Relaxed surfaces of Y2AuGe (Amm2)

Miller indices refer to the conventional cell with roughly a = 4.2 Å, b = 4.0 Å, c = 10.7 Å. A slab's termination, or an adsorbate's site, needn't be the most stable one. Unless it was free, the lattice is the bulk crystal's, which may come from another functional.

A (001) slab (3 Au, 3 Ge and 6 Y atoms), relaxed in PBEsol with the first 4 atoms held:
12
Lattice="4.0223 0 0 0 4.2396 0 0 0 29.0875" pbc="T T F"
Y 2.011 2.12 13.042
Au 0 0 13.648
Ge 0 2.12 15.449
Y 2.011 0 16.045
Y 0 2.12 7.712
Au 2.011 0 8.277
Ge 2.011 2.12 10.052
Y 0 0 10.65
Y 0 2.12 18.42
Au 2.011 0 19.051
Ge 2.011 2.12 20.891
Y 0 0 21.307

A (111) slab (6 Au, 6 Ge and 12 Y atoms), relaxed in PBEsol with the first 8 atoms held:
24
Lattice="5.7553 0 0 -1.4056 5.6725 0 0 0 30.3215" pbc="T T F"
Ge 3.095 5.203 13.283
Y 4.357 2.506 13.439
Y 1.543 0.224 14.063
Au 1.408 3.201 14.221
Ge 3.095 2.035 16.1
Y 2.951 5.009 16.256
Y 0.138 2.728 16.88
Au 1.408 0.032 17.038
Ge 0.01 0.281 7.716
Y -0.102 3.208 7.89
Y 2.871 0.922 8.433
Au 2.729 3.919 8.553
Ge 4.515 2.7 10.496
Y -1.379 5.67 10.652
Y 1.57 3.364 11.203
Au 2.837 0.683 11.399
Ge 1.669 4.557 18.919
Y 2.942 1.847 19.09
Y -1.288 5.264 19.661
Au -0.011 2.563 19.864
Y 1.517 4.433 21.825
Ge 1.672 1.482 21.86
Y 4.507 2.061 22.415
Au 4.345 5.029 22.487

A (110) slab (8 Au, 8 Ge and 16 Y atoms), relaxed in PBEsol:
32
Lattice="5.844 0 0 0 10.7849 0 0 0 25.5129" pbc="T T F"
Y 2.854 2.313 7.76
Ge 2.816 10.169 7.767
Y 5.771 10.721 7.805
Au 5.782 2.882 7.851
Ge 1.649 4.828 8.915
Y 4.556 5.407 9.103
Y 1.551 7.806 9.131
Au 4.442 8.373 9.098
Au 3.121 3.044 10.547
Y 3.069 0.066 10.635
Y 0.204 2.4 10.629
Ge 0.151 10.245 10.654
Ge 4.656 4.822 11.977
Y 1.722 5.425 11.955
Y 4.631 7.831 11.986
Au 1.704 8.43 12.01
Y 3.212 2.439 13.526
Au 0.295 3.038 13.503
Ge 3.186 10.214 13.536
Y 0.276 0.032 13.558
Ge 1.848 4.852 14.859
Y 4.774 5.458 14.878
Y 1.795 7.792 14.884
Au 4.721 8.437 14.966
Y 3.286 0.014 16.41
Y 0.448 2.414 16.382
Au 3.401 2.981 16.414
Ge 0.349 10.22 16.598
Ge 5.027 4.777 17.745
Y 2.071 5.328 17.708
Au 2.06 8.275 17.662
Y 4.988 7.705 17.753
